Relaxed structures: amorphous Ti71Pb29 oxide

A learned potential made each cell by melting and quenching, and DFT then relaxed it at 0 K.

A cell of the glass, with its volume free (O63Pb11Ti26), relaxed in r2SCAN+rVV10:
100
Lattice="11.0433 0 0 0 11.0433 0 0 0 11.0433" pbc="T T T"
O 8.462 5.462 0.015
O 1.183 6.036 0.115
O 4.691 2.505 0.22
O 6.63 7.402 0.159
Ti 7.057 9.227 0.157
Ti 4.898 6.335 0.294
O 2.196 0.647 0.409
O 7.825 2.64 0.513
O 3.608 4.992 0.595
O 8.813 10.108 0.689
Ti 1.817 4.494 0.849
O 9.995 7.372 1.024
Pb 6.312 0.98 1.219
O 10.779 4.13 1.164
Ti 7.799 4.241 1.214
O 6.057 4.723 1.38
O 0.208 9.707 1.512
O 4.625 7.299 1.791
O 6.301 9.464 1.815
Ti 4.472 3.599 1.917
O 3.057 9.616 1.921
Ti 1.609 10.88 1.916
O 2.672 3.059 1.969
Pb 1.228 7.476 2.537
Ti 9.628 10.575 2.499
O 11.035 0.935 2.563
Pb 8.122 7.02 2.618
O 1.463 5.149 2.67
O 8.729 3.936 2.842
Ti 4.531 8.855 2.782
O 8.106 0.506 2.921
O 5.103 2.125 2.935
Ti 10.597 4.389 2.971
O 8.721 9.072 3.169
O 4.131 4.721 3.346
O 10.251 6.152 3.426
O 2.336 0.366 3.634
O 5.185 10.609 3.735
Ti 7.021 9.871 3.836
O 0.548 3.208 4.041
Ti 2.457 4.014 3.955
O 6.301 8.224 4.037
Ti 3.971 1.021 4.198
O 3.641 8.026 4.156
O 10.531 10.439 4.382
Ti 0.229 1.302 4.544
Pb 7.716 2.503 4.549
O 3.225 2.59 4.781
Pb 5.007 6.332 4.872
O 0.781 7.632 4.851
O 9.702 1.719 5.29
Ti 10.263 6.807 5.3
O 2.499 5.089 5.413
O 8.86 5.298 5.363
O 7.705 10.409 5.439
O 9.063 8.098 5.65
Pb 2.213 9.246 5.642
Ti 9.54 9.85 5.822
O 4.055 0.511 6.051
O 1.191 0.86 6.05
O 8.083 3.123 6.873
O 0.027 9.296 6.914
Ti 3.216 4.532 7.023
Ti 9.202 4.782 7.004
O 10.628 6.124 6.973
O 4.86 3.914 7.092
Ti 2.753 1.08 7.194
O 10.59 3.477 7.169
O 3.903 6.396 7.197
O 9.461 11.036 7.37
Ti 9.454 1.891 7.527
O 2.312 2.864 7.453
Pb 6.326 10.101 7.798
O 4.339 8.985 7.979
O 2.06 10.583 8.05
Pb 1.112 7.225 8.24
O 6.627 7.758 8.169
Ti 0.207 10.652 8.194
O 1.856 5.055 8.337
O 8.092 5.425 8.345
Ti 4.795 7.26 8.467
O 0.15 1.539 8.629
Ti 0.824 3.542 8.563
Pb 6.465 3.497 8.683
O 3.678 1.221 8.994
O 8.585 1.886 9.059
Ti 7.509 6.755 9.483
O 10.527 4.272 9.648
O 5.803 5.788 9.573
O 10.363 7.124 9.593
O 0.066 9.78 9.762
O 8.373 8.513 9.918
Pb 3.387 9.767 9.979
O 3.899 7.359 10.129
O 5.931 10.124 10.147
O 1.813 3.223 10.351
Ti 3.14 1.959 10.54
Pb 10.014 1.96 10.834
Ti 10.391 5.767 10.784
Ti 9.987 8.785 10.884

A cell of the glass, with its volume free (O62Pb10Ti26), relaxed in r2SCAN+rVV10:
98
Lattice="10.9789 0 0 0 10.9789 0 0 0 10.9789" pbc="T T T"
Pb 1.173 4.351 0.072
O 8.82 9.29 0.377
O 7.779 0.948 0.542
O 6.107 8.44 0.518
Pb 8.526 5.417 0.605
Ti 7.288 10.101 0.673
O 0.296 0.103 0.845
Pb 9.878 1.859 0.771
O 6.961 3.648 0.882
O 5.327 10.86 0.874
Ti 6.254 2.056 1.044
Pb 2.703 0.935 1.143
O 3.528 7.504 1.169
Pb 5.094 5.182 1.294
Ti 4.615 9.028 1.428
O 1.094 6.028 1.712
O 10.864 8.631 1.725
Ti 1.69 7.905 1.805
O 1.716 2.994 1.927
O 4.67 2.375 1.973
O 2.067 9.681 2.493
O 6.569 6.211 2.608
O 7.273 9.778 2.601
Ti 0.181 10.438 2.558
O 9.543 0.498 2.776
Pb 8.779 7.996 2.844
O 6.888 1.847 2.976
O 4.719 9.199 3.264
O 1.06 0.889 3.525
O 10.868 4.083 3.48
Ti 0.998 5.603 3.531
Ti 1.513 2.707 3.723
O 1.617 7.421 3.695
Ti 5.073 2.297 3.833
Ti 8.309 1.192 3.917
O 5.221 4.162 4.015
O 2.443 4.693 4.123
O 10.473 9.219 4.173
Ti 6.24 9.676 4.198
O 3.26 2.193 4.257
Ti 6.621 6.131 4.389
O 5.23 0.456 4.533
O 8.286 5.294 4.499
O 4.548 6.654 4.615
Pb 2.853 10.63 4.591
O 7.094 7.955 4.693
O 8.946 2.594 4.836
O 10.845 6.177 5.001
O 7.636 10.888 5.009
Ti 9.679 4.269 5.053
Ti 4.005 5.096 5.126
Ti 0.445 8.02 5.121
O 0.726 2.915 5.546
O 5.953 2.411 5.911
O 1.901 8.824 5.939
O 6.094 5.304 6.15
O 5.735 9.634 6.157
Ti 6.017 0.513 6.451
Pb 4.126 8.002 6.767
O 0.996 0.249 6.929
O 9.481 4.317 6.909
O 3.273 5.422 6.861
O 10.612 8.299 6.875
Ti 1.235 2.08 7.044
Pb 8.156 9.081 6.972
Ti 6.386 3.772 7.051
O 2.982 2.397 7.394
O 7.565 0.457 7.499
Ti 0.849 9.548 7.63
O 4.986 0.64 7.97
O 5.042 3.882 8.226
Pb 10.801 6.206 8.241
O 7.56 2.97 8.265
O 0.326 2.836 8.395
O 7.216 7.555 8.372
Ti 9.464 3.253 8.491
O 2.276 8.681 8.464
Ti 3.461 5.154 8.686
Ti 4.046 2.268 8.871
O 4.772 8.91 9.082
O 10.81 9.725 9.131
Ti 7.436 1.175 9.218
O 2.009 6.049 9.384
O 4.426 6.563 9.412
O 9.201 1.562 9.473
Ti 6.142 7.493 9.712
O 6.798 10.377 9.75
O 9.576 4.449 9.774
O 3.322 0.897 9.85
O 3.188 3.674 9.865
Ti 3.037 7.996 9.945
Ti 4.835 10.648 9.871
O 5.76 1.817 10.088
O 9.955 7.202 10.117
O 6.659 6.008 10.628
Ti 10.534 8.763 10.683
O 1.414 8.197 10.887
O 3.505 9.627 10.938

A cell of the glass, with its volume free (O63Pb11Ti26), relaxed in r2SCAN+rVV10:
100
Lattice="10.9124 0 0 0 10.9124 0 0 0 10.9124" pbc="T T T"
O 6.248 1.521 0.29
Ti 2.568 9.722 0.507
Ti 5.864 10.497 0.517
O 6.061 6.835 0.741
O 4.042 0.185 0.787
O 8.366 2.822 0.792
O 1.43 1.595 1.121
Pb 1.622 3.869 1.074
Pb 6.287 4.56 1.41
O 1.159 9.847 1.623
O 4.1 3.271 1.7
O 3.734 8.621 1.74
Pb 1.09 6.983 1.787
O 6.394 9.349 1.767
Ti 5.599 7.613 2.222
Ti 4.069 1.437 2.324
O 10.677 3.679 2.281
O 9.956 1.104 2.374
Ti 9.05 2.888 2.456
O 9.925 7.022 2.629
Ti 0.693 0.588 2.673
O 5.656 0.886 2.816
O 4.701 5.859 2.869
Pb 8.892 9.475 2.905
O 8.408 4.646 3.139
O 2.854 0.149 3.167
O 2.073 4.829 3.317
O 7.131 7.195 3.285
Ti 3.754 4.353 3.474
Ti 3.131 9.094 3.506
O 7.892 2.027 3.718
O 1.876 7.871 3.715
Ti 8.744 6.339 3.761
O 3.534 2.39 3.905
O 10.851 10.314 4.167
O 1.044 1.638 4.264
O 4.743 8.573 4.298
Ti 6.708 0.904 4.415
O 7.607 10.286 4.716
Pb 0.337 3.987 4.781
O 9.134 8.279 4.862
Ti 2.845 0.977 5.047
O 4.247 4.537 5.247
O 4.84 0.469 5.277
O 2.774 9.862 5.267
O 9.666 5.819 5.407
Pb 5.639 6.454 5.463
Ti 10.729 0.566 5.606
Pb 0.472 8.085 5.678
O 9.683 2.059 6.103
Ti 4.413 9.361 6.097
O 6.818 1.688 6.19
Ti 8.118 9.005 6.254
O 1.459 0.61 6.407
O 3.452 2.173 6.522
O 1.898 4.414 6.568
O 7.658 7.235 6.589
O 9.806 10.159 6.673
O 6.227 9.646 6.84
O 7.762 4.281 6.868
O 4.071 7.859 6.936
Ti 5.075 1.297 7.025
Ti 3.837 4.027 7.016
Ti 8.215 2.495 7.125
Ti 9.032 5.946 7.171
O 3.809 10.66 7.524
O 5.127 5.478 7.611
O 5.34 3.056 7.757
O 10.147 7.273 7.81
O 1.44 8.979 7.911
O 10.291 4.611 7.972
Ti 2.007 10.603 8.066
O 8.283 0.876 8.303
Ti 1.283 4.541 8.259
O 8.178 9.16 8.284
O 0.302 0.624 8.456
Ti 6.524 4.597 8.529
O 5.779 0.827 8.698
O 1.6 6.273 8.71
Ti 6.522 10.067 8.687
Ti 9.631 10.543 8.657
O 3.071 4.132 8.751
O 7.881 5.868 8.965
O 7.828 3.075 9.058
Pb 3.895 6.961 9.118
Ti 0.444 7.746 9.283
O 0.793 3.068 9.692
O 10.279 9.256 9.797
O 2.134 0.069 9.937
O 5.404 9.324 9.929
Pb 4.318 2.475 10.045
O 5.666 4.379 10.104
Ti 0.607 1.347 10.227
Pb 9.533 4.552 10.188
Ti 7.855 1.58 10.273
O 9.755 0.988 10.422
Pb 8.297 7.841 10.421
O 2.055 8.298 10.431
O 7.534 10.535 10.387
O 10.485 6.767 10.539

A cell of the glass, with its volume free (O63Pb11Ti26), relaxed in r2SCAN+rVV10:
100
Lattice="11.0531 0 0 0 11.0531 0 0 0 11.0531" pbc="T T T"
O 9.471 3.737 0.08
Ti 5.079 4.333 0.077
O 3.45 10.652 0.066
O 7.717 1.538 0.331
O 2.278 2.115 0.404
O 3.411 4.976 0.473
O 5.979 5.901 0.595
O 9.776 6.731 1.25
Ti 7.949 6.054 1.33
Pb 1.563 10.19 1.274
Ti 6.128 1.289 1.375
Ti 8.794 2.678 1.445
Ti 2.514 6.347 1.438
Pb 8.094 9.594 1.382
O 5.302 3.117 1.47
O 5.952 10.421 1.479
O 9.996 1.296 1.677
O 4.063 7.392 1.804
O 1.086 4.883 1.903
O 7.173 7.604 1.934
O 7.736 4.359 1.994
Pb 3.104 2.446 2.635
O 1.365 7.487 2.632
O 7.295 1.976 2.724
O 1.396 0.766 2.789
O 3.137 9.669 2.804
O 4.823 0.999 2.936
Ti 10.644 6.949 2.884
Ti 5.459 7.256 2.877
O 9.895 3.4 3.008
Ti 10.949 1.713 3.217
O 3.145 5.269 3.154
Ti 6.396 3.625 3.338
Ti 4.736 10.277 3.296
O 5.826 5.518 3.395
O 9.993 8.432 3.58
O 8.74 6.241 3.676
O 6.064 8.954 3.722
Ti 1.434 4.648 3.751
O 0.036 5.693 4.245
O 4.845 3.45 4.324
Ti 9.199 4.535 4.283
O 1.012 2.939 4.418
O 4.362 7.228 4.516
Pb 2.362 8.415 4.575
O 10.172 1.101 4.689
O 7.588 3.771 4.681
Ti 4.31 5.217 4.695
Ti 8.663 7.904 4.964
O 4.29 10.032 5.128
O 2.495 5.103 5.409
O 8.851 9.63 5.497
O 6.964 7.313 5.686
Ti 5.511 8.706 5.788
Pb 8.08 0.788 5.873
O 9.821 4.21 5.984
O 1.616 0.651 6.128
Ti 0.352 1.808 6.147
O 9.593 7.196 6.325
O 5.217 5.147 6.465
O 6.616 9.86 6.751
Pb 3.833 0.882 6.877
Pb 10.621 9.564 6.915
O 3.412 3.209 6.976
Ti 1.895 4.54 7.099
O 4.687 7.808 7.071
O 10.076 0.818 7.167
Ti 9.998 5.565 7.17
O 0.721 5.993 7.2
Ti 6.529 6.287 7.274
O 0.766 3.144 7.395
O 7.981 5.31 7.728
O 5.863 2.572 7.88
Ti 4.603 4.027 7.994
O 2.978 5.213 8.435
O 6.974 7.713 8.43
Ti 7.242 9.651 8.517
O 9.107 9.508 8.583
Pb 3.023 7.487 8.707
O 7.572 0.47 8.819
O 2.66 1.019 8.81
O 8.559 2.764 8.8
O 5.242 10.211 8.911
O 5.512 5.743 8.987
O 10.151 5.316 9.071
Pb 9.757 0.873 9.406
Ti 6.739 2.069 9.368
Ti 8.548 4.384 9.616
O 4.234 3.253 9.772
Ti 6.245 7.083 10.097
O 6.807 3.8 10.227
Pb 10.422 7.331 10.17
Ti 3.456 1.415 10.282
O 4.626 8.02 10.317
O 8.092 6.283 10.501
O 6.965 9.066 10.495
O 5.428 1.141 10.601
Ti 5.088 9.863 10.596
Pb 1.272 4.103 10.691
O 1.601 6.835 10.981

A cell of the glass, with its volume free (O62Pb10Ti26), relaxed in r2SCAN+rVV10:
98
Lattice="10.8279 0 0 0 10.8279 0 0 0 10.8279" pbc="T T T"
Ti 6.498 10.143 0.213
O 10.665 0.879 0.259
O 9.062 2.783 0.257
O 6.99 6.023 0.334
Pb 6.261 3.902 0.835
O 8.294 10.549 0.777
Ti 0.215 2.699 0.911
O 4.87 10.434 0.91
O 6.6 8.381 1.021
Pb 9.44 8.57 1.043
O 9.965 5.687 1.13
O 1.449 4.241 1.197
Pb 3.542 8.43 1.262
O 2.354 10.465 1.296
Ti 0.965 6.044 1.512
Ti 3.87 1.1 1.687
O 3.954 3.096 1.702
O 1.67 1.947 1.797
Ti 6.621 6.919 2.21
O 5.329 5.594 2.313
O 1.52 7.691 2.338
O 7.73 4.029 2.482
O 5.593 1.186 2.612
O 10.24 3.242 2.569
Pb 8.02 1.637 2.726
Ti 2.503 3.519 2.751
Ti 9.219 5.016 2.819
O 2.635 5.474 2.808
O 8.192 6.637 3.047
O 0.174 5.841 3.353
O 3.39 1.245 3.647
O 3.54 9.378 3.649
O 5.848 7.846 3.689
Pb 1.483 10.526 3.654
Ti 4.484 5.419 4.008
Ti 1.632 6.762 4.043
O 9.811 1.136 4.325
O 1.456 2.835 4.301
O 3.678 3.821 4.359
Ti 5.335 0.991 4.481
Ti 10.461 2.768 4.455
O 9.334 4.341 4.67
O 3.528 6.892 4.741
O 6.954 1.68 4.821
O 1.064 8.337 4.821
Ti 4.557 8.536 4.778
O 5.916 5.265 5.049
O 5.489 10.165 5.441
Ti 2.837 2.255 5.551
O 1.397 5.598 5.714
Pb 7.498 6.9 5.738
O 4.592 2.007 5.902
O 2.192 0.558 6.048
O 9.884 6.744 5.957
O 10.475 2.872 6.366
Ti 9.999 4.907 6.414
Ti 0.158 8.184 6.413
Pb 8.696 0.887 6.549
O 9.875 9.523 6.59
Pb 6.179 3.626 6.704
O 4.653 8.241 6.865
O 2.249 3.102 7.143
Ti 2.167 5.073 7.207
O 4.092 5.147 7.206
O 7.454 8.973 7.211
O 8.479 4.937 7.267
O 1.69 8.906 7.351
Ti 5.835 9.896 7.406
O 6.471 0.714 7.725
Ti 2.41 10.536 7.702
O 0.365 4.679 7.977
Ti 4.451 6.774 8.013
O 4.174 0.016 8.088
Ti 0.433 2.59 8.222
O 2.439 6.619 8.27
O 6.349 6.551 8.251
O 10.556 7.666 8.343
Ti 8.95 8.921 8.335
O 1.302 0.792 8.708
O 9.597 2.076 8.671
O 5.153 3.009 8.799
O 8.965 10.507 9.007
Ti 5.188 1.341 9.194
Ti 1.385 7.963 9.243
O 6.124 9.329 9.427
Pb 9.342 5.453 9.632
O 2.541 9.43 9.613
O 8.429 7.821 9.794
O 0.892 3.083 9.937
O 4.578 7.099 9.873
Ti 6.428 7.321 9.937
Pb 3.142 3.757 10.247
O 6.747 1.143 10.308
Ti 8.866 1.177 10.294
O 0.265 9.221 10.422
O 3.741 1.524 10.52
Ti 1.374 10.654 10.558
O 1.345 6.767 10.656

A cell of the glass, with its volume free (O63Pb11Ti26), relaxed in r2SCAN+rVV10:
100
Lattice="11.0274 0 0 0 11.0274 0 0 0 11.0274" pbc="T T T"
O 1.974 3.617 0.216
O 3.866 1.44 0.436
Ti 10.384 7.025 0.437
Pb 2.123 9.498 0.441
O 3.201 6.591 0.451
O 6.219 5.479 0.829
Ti 5.101 6.98 0.794
O 0.038 8.515 0.946
O 0.622 5.722 0.978
O 8.654 1.495 1.06
Ti 2.346 5.194 1.229
O 4.321 3.854 1.436
Pb 10.95 2.18 1.497
O 6.884 3.316 1.498
O 5.885 8.384 1.519
Ti 8.306 4.865 1.568
Pb 8.171 8.916 1.79
O 9.212 6.542 1.944
O 5.715 0.974 2.233
Ti 4.01 1.933 2.294
O 9.531 3.887 2.425
Ti 7.38 1.592 2.535
O 4.527 6.311 2.615
O 2.31 2.382 2.92
Ti 5.489 4.751 2.86
O 3.437 0.211 3.124
O 2.27 5.298 3.092
O 7.993 10.967 3.111
O 0.207 0.634 3.189
O 7.243 5.246 3.254
Pb 5.459 10.036 3.636
O 1.518 7.815 3.745
O 4.94 3.01 3.772
Pb 10.432 5.626 3.756
Ti 1.847 0.78 3.936
Ti 3.048 6.854 3.901
O 7.466 2.329 4.219
O 4.399 8.038 4.662
Pb 9.446 0.356 4.821
O 5.379 5.441 4.823
O 8.643 6.947 4.822
Pb 2.981 3.834 5.077
O 10.007 9.055 5.098
O 1.638 10.227 5.062
Ti 7.322 5.565 5.153
Ti 0.755 8.708 5.173
O 8.919 4.518 5.302
Ti 5.987 2.251 5.431
O 5.577 0.544 5.546
O 1.922 1.726 5.569
O 2.94 6.292 5.631
O 7.582 9.845 5.949
Ti 4.874 6.97 6.079
Ti 8.481 8.258 6.127
O 6.757 7.093 6.306
O 10.173 2.353 6.487
O 6.819 4.255 6.626
O 4.64 2.809 6.71
Ti 8.63 3.426 6.726
O 7.36 1.828 6.829
O 1.38 4.087 6.929
O 1.015 8.04 6.868
Ti 0.862 2.326 6.983
Ti 6.945 0.048 7.209
Pb 2.906 10.471 7.248
O 4.56 5.512 7.53
O 4.358 8.176 7.475
O 0.741 0.37 7.608
O 9.414 8.285 7.717
Pb 2.289 5.994 7.915
Ti 5.254 3.964 7.989
O 9.136 4.36 8.121
O 5.513 10.776 8.314
O 8.203 0.085 8.539
O 7.019 8.728 8.485
Ti 0.29 8.443 8.599
O 1.219 2.402 8.91
O 3.424 0.942 9.017
Ti 5.268 8.702 8.981
Pb 7.733 6.097 9.093
O 1.867 9.142 9.194
Ti 0.194 0.616 9.35
Ti 8.536 9.288 9.389
O 6.493 4.188 9.474
O 0.06 6.934 9.55
O 10.39 9.913 9.478
O 4.17 3.428 9.596
Pb 10.755 4.28 9.693
O 9.823 1.732 9.794
Ti 4.842 0.48 10.005
O 5.388 7.204 9.955
Ti 2.628 2.313 10.158
Ti 8.138 1.034 10.407
O 6.37 1.708 10.352
O 4.535 9.775 10.41
O 8.757 7.882 10.563
O 1.328 0.684 10.8
O 8.928 5.041 10.877
O 7.853 10.306 10.866
Ti 5.708 3.602 11.022
